Relaxed structures from a DFT study of RhCp(CO)2 adsorbed on Rh(111)

They can include metastable forms and reference structures, such as a clean host or a free molecule. Learned potentials proposed many of the starting structures, and made any amorphous part.

A slab (C7H5O2Rh101), relaxed in rev-vdW-DF2 with the first 50 atoms held:
115
Lattice="13.4753 0 0 -6.7377 11.67 0 0 0 25" pbc="T T F"
Rh 0 1.556 6
Rh 2.695 1.556 6
Rh 5.39 1.556 6
Rh 8.085 1.556 6
Rh 10.78 1.556 6
Rh -1.347 3.89 6
Rh 1.348 3.89 6
Rh 4.043 3.89 6
Rh 6.738 3.89 6
Rh 9.433 3.89 6
Rh -2.695 6.224 6
Rh 0 6.224 6
Rh 2.695 6.224 6
Rh 5.39 6.224 6
Rh 8.085 6.224 6
Rh -4.043 8.558 6
Rh -1.347 8.558 6
Rh 1.348 8.558 6
Rh 4.043 8.558 6
Rh 6.738 8.558 6
Rh -5.39 10.892 6
Rh -2.695 10.892 6
Rh 0 10.892 6
Rh 2.695 10.892 6
Rh 5.39 10.892 6
Rh 1.348 0.778 8.2
Rh 4.043 0.778 8.2
Rh 6.738 0.778 8.2
Rh 9.433 0.778 8.2
Rh 12.128 0.778 8.2
Rh 0 3.112 8.2
Rh 2.695 3.112 8.2
Rh 5.39 3.112 8.2
Rh 8.085 3.112 8.2
Rh 10.78 3.112 8.2
Rh -1.347 5.446 8.2
Rh 1.348 5.446 8.2
Rh 4.043 5.446 8.2
Rh 6.738 5.446 8.2
Rh 9.433 5.446 8.2
Rh -2.695 7.78 8.2
Rh 0 7.78 8.2
Rh 2.695 7.78 8.2
Rh 5.39 7.78 8.2
Rh 8.085 7.78 8.2
Rh -4.043 10.114 8.2
Rh -1.347 10.114 8.2
Rh 1.348 10.114 8.2
Rh 4.043 10.114 8.2
Rh 6.738 10.114 8.2
Rh 2.698 -0.001 10.359
Rh 8.094 0.001 10.368
Rh 10.777 0.002 10.375
Rh 13.469 0.001 10.358
Rh 1.344 2.33 10.362
Rh 4.05 2.331 10.356
Rh 6.747 2.329 10.363
Rh 9.435 2.325 10.369
Rh 12.11 2.322 10.394
Rh -0.002 4.661 10.36
Rh 2.697 4.667 10.356
Rh 5.396 4.663 10.356
Rh 8.094 4.661 10.361
Rh 10.781 4.662 10.36
Rh -4.04 7 10.361
Rh -1.344 7 10.357
Rh 1.353 7.007 10.36
Rh 4.044 7.007 10.361
Rh 6.74 6.999 10.358
Rh -5.389 9.335 10.357
Rh -2.692 9.335 10.36
Rh 0.005 9.337 10.359
Rh 5.386 9.34 10.358
Rh 2.696 9.359 10.398
Rh -1.338 11.665 10.36
Rh 0.042 1.555 12.528
Rh 2.713 1.552 12.528
Rh 5.397 1.553 12.521
Rh 8.069 1.563 12.523
Rh -1.329 3.911 12.532
Rh 1.364 3.891 12.528
Rh 4.05 3.886 12.529
Rh 6.744 3.885 12.521
Rh 9.443 3.909 12.539
Rh -2.688 6.226 12.531
Rh 0.007 6.219 12.53
Rh 2.702 6.21 12.528
Rh 5.401 6.21 12.529
Rh 8.09 6.221 12.53
Rh -1.347 8.55 12.53
Rh 1.336 8.531 12.533
Rh 4.063 8.524 12.529
Rh 6.751 8.547 12.526
Rh -4.037 8.554 12.528
Rh -5.374 10.885 12.526
Rh -2.692 10.888 12.529
Rh -0.016 10.871 12.535
Rh 5.428 10.865 12.517
Rh 10.832 1.579 12.72
Rh 2.695 10.84 12.733
C 11.24 1.369 14.601
C 2.944 10.574 14.628
Rh 9.223 0.938 14.817
H 6.32 1.868 15.168
O 12.112 1.444 15.396
O 3.182 9.77 15.46
H 8.261 3.704 15.598
C 7.24 1.709 15.727
C 8.26 2.678 15.961
H 0.356 11.222 16.34
C 7.648 0.489 16.352
C 9.271 2.066 16.782
C 8.89 0.725 17.039
H 10.185 2.546 17.122
H 2.715 11.662 17.61

A slab (C7H5O2Rh101), relaxed in rev-vdW-DF2 with the first 50 atoms held:
115
Lattice="13.4753 0 0 -6.7377 11.67 0 0 0 25" pbc="T T F"
Rh 0 1.556 6
Rh 2.695 1.556 6
Rh 5.39 1.556 6
Rh 8.085 1.556 6
Rh 10.78 1.556 6
Rh -1.347 3.89 6
Rh 1.348 3.89 6
Rh 4.043 3.89 6
Rh 6.738 3.89 6
Rh 9.433 3.89 6
Rh -2.695 6.224 6
Rh 0 6.224 6
Rh 2.695 6.224 6
Rh 5.39 6.224 6
Rh 8.085 6.224 6
Rh -4.043 8.558 6
Rh -1.347 8.558 6
Rh 1.348 8.558 6
Rh 4.043 8.558 6
Rh 6.738 8.558 6
Rh -5.39 10.892 6
Rh -2.695 10.892 6
Rh 0 10.892 6
Rh 2.695 10.892 6
Rh 5.39 10.892 6
Rh 1.348 0.778 8.2
Rh 4.043 0.778 8.2
Rh 6.738 0.778 8.2
Rh 9.433 0.778 8.2
Rh 12.128 0.778 8.2
Rh 0 3.112 8.2
Rh 2.695 3.112 8.2
Rh 5.39 3.112 8.2
Rh 8.085 3.112 8.2
Rh 10.78 3.112 8.2
Rh -1.347 5.446 8.2
Rh 1.348 5.446 8.2
Rh 4.043 5.446 8.2
Rh 6.738 5.446 8.2
Rh 9.433 5.446 8.2
Rh -2.695 7.78 8.2
Rh 0 7.78 8.2
Rh 2.695 7.78 8.2
Rh 5.39 7.78 8.2
Rh 8.085 7.78 8.2
Rh -4.043 10.114 8.2
Rh -1.347 10.114 8.2
Rh 1.348 10.114 8.2
Rh 4.043 10.114 8.2
Rh 6.738 10.114 8.2
Rh 2.692 0 10.359
Rh 5.396 0.002 10.359
Rh 8.088 0.001 10.374
Rh 10.771 0.002 10.369
Rh 1.34 2.331 10.356
Rh 4.046 2.331 10.362
Rh 6.755 2.322 10.392
Rh 9.431 2.326 10.37
Rh 12.117 2.329 10.363
Rh -0.006 4.663 10.355
Rh 2.693 4.667 10.356
Rh 5.391 4.661 10.361
Rh 8.084 4.662 10.362
Rh 10.771 4.661 10.359
Rh -1.349 6.999 10.357
Rh 1.347 7.007 10.361
Rh 4.038 7.006 10.361
Rh 6.735 7 10.357
Rh 9.43 7 10.36
Rh -2.695 9.336 10.357
Rh 0.004 9.34 10.357
Rh 5.385 9.336 10.36
Rh 8.083 9.334 10.36
Rh 2.692 9.36 10.398
Rh 6.728 11.665 10.358
Rh -0.004 1.554 12.521
Rh 2.681 1.553 12.529
Rh 5.352 1.553 12.528
Rh 10.801 1.564 12.523
Rh -1.349 3.886 12.522
Rh 1.345 3.887 12.528
Rh 4.031 3.891 12.527
Rh 6.726 3.91 12.531
Rh 9.43 3.91 12.541
Rh -2.695 6.222 12.529
Rh -0.008 6.21 12.528
Rh 2.691 6.21 12.529
Rh 5.388 6.22 12.528
Rh 8.084 6.226 12.531
Rh -1.356 8.545 12.527
Rh 1.328 8.524 12.532
Rh 4.055 8.532 12.531
Rh -4.044 8.554 12.527
Rh 6.742 8.552 12.529
Rh -5.39 10.888 12.53
Rh -2.707 10.886 12.526
Rh -0.038 10.863 12.522
Rh 5.409 10.875 12.532
Rh 8.04 1.579 12.718
Rh 2.7 10.841 12.732
C 7.623 1.378 14.598
C 2.438 10.573 14.625
Rh 9.64 0.938 14.815
H -0.913 1.785 15.187
O 6.754 1.459 15.395
O 2.197 9.773 15.459
H 10.674 3.687 15.572
C 11.632 1.663 15.74
C 10.64 2.666 15.948
C 11.181 0.464 16.377
H 4.969 11.182 16.384
C 9.6 2.095 16.762
C 9.938 0.746 17.044
H 8.697 2.607 17.084
H 9.347 0.038 17.618

A slab (C7H5O2Rh101), relaxed in rev-vdW-DF2 with the first 50 atoms held:
115
Lattice="13.4753 0 0 -6.7377 11.67 0 0 0 25" pbc="T T F"
Rh 0 1.556 6
Rh 2.695 1.556 6
Rh 5.39 1.556 6
Rh 8.085 1.556 6
Rh 10.78 1.556 6
Rh -1.347 3.89 6
Rh 1.348 3.89 6
Rh 4.043 3.89 6
Rh 6.738 3.89 6
Rh 9.433 3.89 6
Rh -2.695 6.224 6
Rh 0 6.224 6
Rh 2.695 6.224 6
Rh 5.39 6.224 6
Rh 8.085 6.224 6
Rh -4.043 8.558 6
Rh -1.347 8.558 6
Rh 1.348 8.558 6
Rh 4.043 8.558 6
Rh 6.738 8.558 6
Rh -5.39 10.892 6
Rh -2.695 10.892 6
Rh 0 10.892 6
Rh 2.695 10.892 6
Rh 5.39 10.892 6
Rh 1.348 0.778 8.2
Rh 4.043 0.778 8.2
Rh 6.738 0.778 8.2
Rh 9.433 0.778 8.2
Rh 12.128 0.778 8.2
Rh 0 3.112 8.2
Rh 2.695 3.112 8.2
Rh 5.39 3.112 8.2
Rh 8.085 3.112 8.2
Rh 10.78 3.112 8.2
Rh -1.347 5.446 8.2
Rh 1.348 5.446 8.2
Rh 4.043 5.446 8.2
Rh 6.738 5.446 8.2
Rh 9.433 5.446 8.2
Rh -2.695 7.78 8.2
Rh 0 7.78 8.2
Rh 2.695 7.78 8.2
Rh 5.39 7.78 8.2
Rh 8.085 7.78 8.2
Rh -4.043 10.114 8.2
Rh -1.347 10.114 8.2
Rh 1.348 10.114 8.2
Rh 4.043 10.114 8.2
Rh 6.738 10.114 8.2
Rh 2.701 0.002 10.359
Rh 5.393 0.001 10.374
Rh 8.076 0.003 10.368
Rh 13.472 0 10.359
Rh 1.351 2.331 10.362
Rh 4.06 2.321 10.393
Rh 6.736 2.326 10.37
Rh 9.422 2.329 10.362
Rh 12.12 2.331 10.356
Rh -0.003 4.667 10.356
Rh 2.696 4.661 10.361
Rh 5.389 4.662 10.362
Rh 8.076 4.661 10.359
Rh 10.774 4.663 10.355
Rh -1.349 7.007 10.361
Rh 1.343 7.006 10.361
Rh 4.04 7 10.357
Rh 6.735 7 10.36
Rh 9.431 6.999 10.357
Rh -5.39 9.336 10.357
Rh -2.691 9.34 10.357
Rh 2.69 9.336 10.36
Rh 5.388 9.334 10.36
Rh -0.003 9.359 10.398
Rh 4.033 11.665 10.359
Rh -0.014 1.553 12.529
Rh 2.658 1.553 12.528
Rh 8.106 1.564 12.522
Rh 10.776 1.555 12.522
Rh -1.35 3.887 12.528
Rh 1.336 3.89 12.527
Rh 4.031 3.91 12.532
Rh 6.735 3.911 12.54
Rh 9.431 3.886 12.522
Rh -2.703 6.21 12.528
Rh -0.004 6.21 12.529
Rh 2.693 6.22 12.528
Rh 5.389 6.227 12.531
Rh 8.086 6.222 12.529
Rh -4.051 8.545 12.527
Rh -1.367 8.523 12.532
Rh 1.36 8.532 12.531
Rh 4.047 8.552 12.529
Rh 6.736 8.554 12.527
Rh -5.402 10.886 12.527
Rh -2.733 10.863 12.522
Rh 2.714 10.875 12.532
Rh 5.39 10.889 12.53
Rh 5.346 1.58 12.721
Rh 0.004 10.839 12.73
C 4.938 1.391 14.602
C -0.274 10.575 14.621
Rh 6.953 0.931 14.814
H 9.919 1.573 15.231
O 4.077 1.483 15.407
H 8.175 3.627 15.505
O -0.533 9.779 15.454
C 8.971 1.543 15.765
C 8.055 2.625 15.914
C 8.416 0.406 16.435
H 2.13 11.088 16.488
C 6.952 2.162 16.711
H 6.082 2.751 16.989
C 7.181 0.801 17.053
H 6.524 0.162 17.636
